Relaxed structures: In0.0625Ga0.9375As/Al0.75Ga0.25As0.75Sb0.25 on GaAs(001)

Each layer is strained to the substrate's lattice, and an alloy is one quasirandom cell.

A superlattice of the two layers (Al18As43Ga28In2Sb5), relaxed in r2SCAN:
96
Lattice="7.9917 0 0 0 7.9917 0 0 0 34.8282" pbc="T T T"
Ga 7.986 3.998 0.647
In 0.02 0 0.679
Ga 3.998 4.006 0.682
Ga 3.971 7.98 0.725
As 1.988 4.001 2.099
As 6.001 4.001 2.104
As 2.075 7.988 2.23
As 5.913 7.988 2.189
Ga 2.008 2.027 3.57
Ga 5.982 2.014 3.559
Ga 2.005 5.966 3.578
Ga 5.985 5.978 3.567
As 3.998 2.015 4.991
As 7.989 2.003 4.975
As 3.998 5.977 4.994
As 7.989 5.989 4.984
Ga 0 0.002 6.403
Ga 3.996 0.001 6.399
Ga 3.998 3.996 6.403
Ga 7.99 3.994 6.407
As 2 0.001 7.831
As 5.992 0.001 7.831
As 2.013 3.995 7.811
As 5.98 3.995 7.81
Ga 2.016 2.012 9.241
Ga 5.978 2.014 9.238
Ga 2.016 5.98 9.24
Ga 5.979 5.978 9.237
As 7.991 2.09 10.611
As 7.991 5.903 10.612
As 4 1.999 10.694
As 4 5.992 10.692
Ga 4.006 -0.001 12.12
In 7.979 0.001 12.123
Ga 0.003 3.996 12.125
Ga 3.996 3.996 12.127
As 2.093 0.001 13.607
As 5.898 0.001 13.649
As 2.002 3.995 13.563
As 5.993 3.995 13.56
Ga 2.022 1.993 14.996
Ga 5.975 2.019 15.022
Ga 2.02 5.999 14.994
Ga 5.975 5.973 15.02
As 0.015 1.977 16.407
As 0.014 6.014 16.402
As 3.986 2.004 16.456
As 3.985 5.989 16.452
Al 0.094 4 17.777
Ga 3.927 3.998 17.853
Ga 4.002 7.99 17.888
Al 7.987 7.987 17.866
As 1.982 4.002 19.31
As 1.988 7.986 19.292
As 6.006 7.987 19.339
Sb 6.019 4.002 19.354
Al 1.987 1.989 20.71
Al 2.001 6.003 20.732
Al 6.007 1.897 20.869
Al 5.998 6.096 20.89
As 0.059 1.983 22.23
As 3.941 1.985 22.178
As 0.061 6.009 22.238
As 3.945 6.014 22.234
Ga 3.9 0.035 23.647
Al 3.9 3.97 23.616
Al 0.123 0.003 23.665
Al 0.104 3.993 23.655
As 2.016 0.024 25.174
Sb 5.988 0.011 25.184
As 2.021 3.969 25.177
Sb 5.979 3.974 25.188
Al 2.078 6.009 26.554
Al 2.002 1.978 26.653
Al 5.868 5.99 26.8
Ga 5.996 1.991 26.852
As 0.067 1.965 28.19
As 3.937 1.973 28.174
Sb 0.054 6.016 28.196
As 3.898 6.025 28.192
Ga 3.882 3.99 29.553
Ga 3.951 0.014 29.676
Al 0.131 3.887 29.671
Al 0.019 0.096 29.772
As 5.96 0.025 31.137
Sb 5.95 3.984 31.092
As 2.012 0.022 31.194
As 2.047 3.975 31.155
Al 2.047 2.013 32.616
Al 2.023 5.98 32.575
Al 5.963 6.078 32.631
Al 5.937 1.926 32.669
As 0.008 2.079 33.967
As 0.01 5.917 33.961
As 3.978 1.978 34.126
As 3.979 6.014 34.077
